Relaxed structures from a DFT study of these cases:
- a (110) superlattice of perovskite SrTiO3 and SrHfO3; 1 and 1 cation planes in turn, stress-free
- perovskite SrHfO3; stress-free

They can include metastable forms, forms that only their symmetry keeps from distorting, and reference structures, such as a clean host or a free molecule. Many lattices were held, and may come from another functional. Learned potentials proposed many of the starting structures, and made any amorphous part.

A crystal, started in the perovskite structure (HfSr2TiO6), loosely relaxed in PBEsol with the lattice free:
{"group": "Pc", "cell": {"a": 7.943, "b": 7.927, "c": 11.35, "beta": 134.4}, "sites": [["Hf", "2a", 0.4971, 0.2505, 0.2508], ["Hf", "2a", 0.9982, 0.2506, 0.7508], ["O", "2a", 0.005, 0.4918, 0.2817], ["O", "2a", 0.2095, 0.2775, 0.2206], ["O", "2a", 0.2236, 0.2778, 0.7196], ["O", "2a", 0.2649, 0.2179, 0.4909], ["O", "2a", 0.2731, 0.2182, 0.9995], ["O", "2a", 0.4866, 0.0076, 0.7731], ["O", "2a", 0.4983, 0.4924, 0.7216], ["O", "2a", 0.7116, 0.2805, 0.9907], ["O", "2a", 0.7197, 0.2827, 0.4993], ["O", "2a", 0.7621, 0.2209, 0.7729], ["O", "2a", 0.7769, 0.2205, 0.2726], ["O", "2a", 0.981, 0.007, 0.2121], ["Sr", "2a", 0.0212, 0.0018, 0.5121], ["Sr", "2a", 0.484, 0.4978, 0.4961], ["Sr", "2a", 0.5275, 0.003, 0.0193], ["Sr", "2a", 0.9842, 0.4988, 0.9969], ["Ti", "2a", 0.0197, 0.246, 0.2696], ["Ti", "2a", 0.5138, 0.2514, 0.7695]]}

A crystal, started in the perovskite structure (HfSr2TiO6), loosely relaxed in PBEsol with the lattice free:
{"group": "P2_1/c", "cell": {"a": 7.942, "b": 8.089, "c": 11.228, "beta": 134.95}, "sites": [["Hf", "4e", 0.0015, 0.0006, 0.7513], ["O", "4e", 0.0623, 0.7496, 0.2769], ["O", "4e", 0.2369, 0.0385, 0.2297], ["O", "4e", 0.2372, 0.0274, 0.7292], ["O", "4e", 0.278, 0.0384, 0.0074], ["O", "4e", 0.2796, 0.025, 0.5074], ["O", "4e", 0.4385, 0.7373, 0.716], ["Sr", "4e", 0.0097, 0.2458, 0.4974], ["Sr", "4e", 0.4947, 0.2477, 0.4878], ["Ti", "4e", 0.4926, 0.5158, 0.7466]]}

A crystal, started in the perovskite structure (HfSr2TiO6), relaxed in PBEsol with the lattice free:
{"group": "P2_1", "cell": {"a": 5.614, "b": 8.092, "c": 5.622, "beta": 90.06}, "sites": [["Hf", "2a", 0.4988, 0.2519, 0.4997], ["O", "2a", 0.0057, 0.0119, 0.9393], ["O", "2a", 0.2199, 0.2229, 0.2633], ["O", "2a", 0.2242, 0.7883, 0.262], ["O", "2a", 0.2618, 0.287, 0.7774], ["O", "2a", 0.2657, 0.725, 0.7798], ["O", "2a", 0.4912, 0.5033, 0.4383], ["Sr", "2a", 0.0144, 0.497, 0.5094], ["Sr", "2a", 0.4815, 0.9965, 0.0049], ["Ti", "2a", 0.0011, 0.733, 0.0059]]}

A crystal, started in the perovskite structure (HfSr2TiO6), relaxed in r2SCAN+rVV10 with the lattice free:
{"group": "P2_1", "cell": {"a": 5.619, "b": 8.09, "c": 5.635, "beta": 90.06}, "sites": [["Hf", "2a", 0.4991, 0.2519, 0.4998], ["O", "2a", 0.0036, 0.0115, 0.9436], ["O", "2a", 0.2229, 0.225, 0.2608], ["O", "2a", 0.2266, 0.7859, 0.2598], ["O", "2a", 0.2596, 0.2843, 0.7748], ["O", "2a", 0.2629, 0.7271, 0.7768], ["O", "2a", 0.493, 0.5032, 0.4422], ["Sr", "2a", 0.0112, 0.4972, 0.5077], ["Sr", "2a", 0.4858, 0.9968, 0.0039], ["Ti", "2a", 0.001, 0.7338, 0.0051]]}

A crystal, started in the perovskite structure (HfSr2TiO6), relaxed in LDA with the lattice free:
{"group": "P2_1", "cell": {"a": 5.566, "b": 8.003, "c": 5.574, "beta": 90.09}, "sites": [["Hf", "2a", 0.4987, 0.252, 0.4999], ["O", "2a", 0.0059, 0.0103, 0.939], ["O", "2a", 0.2168, 0.2214, 0.2661], ["O", "2a", 0.2214, 0.7892, 0.2642], ["O", "2a", 0.2642, 0.287, 0.7805], ["O", "2a", 0.2684, 0.7245, 0.7825], ["O", "2a", 0.4891, 0.5032, 0.4358], ["Sr", "2a", 0.0168, 0.4976, 0.5085], ["Sr", "2a", 0.4785, 0.9974, 0.0052], ["Ti", "2a", 0.0013, 0.7343, 0.0054]]}
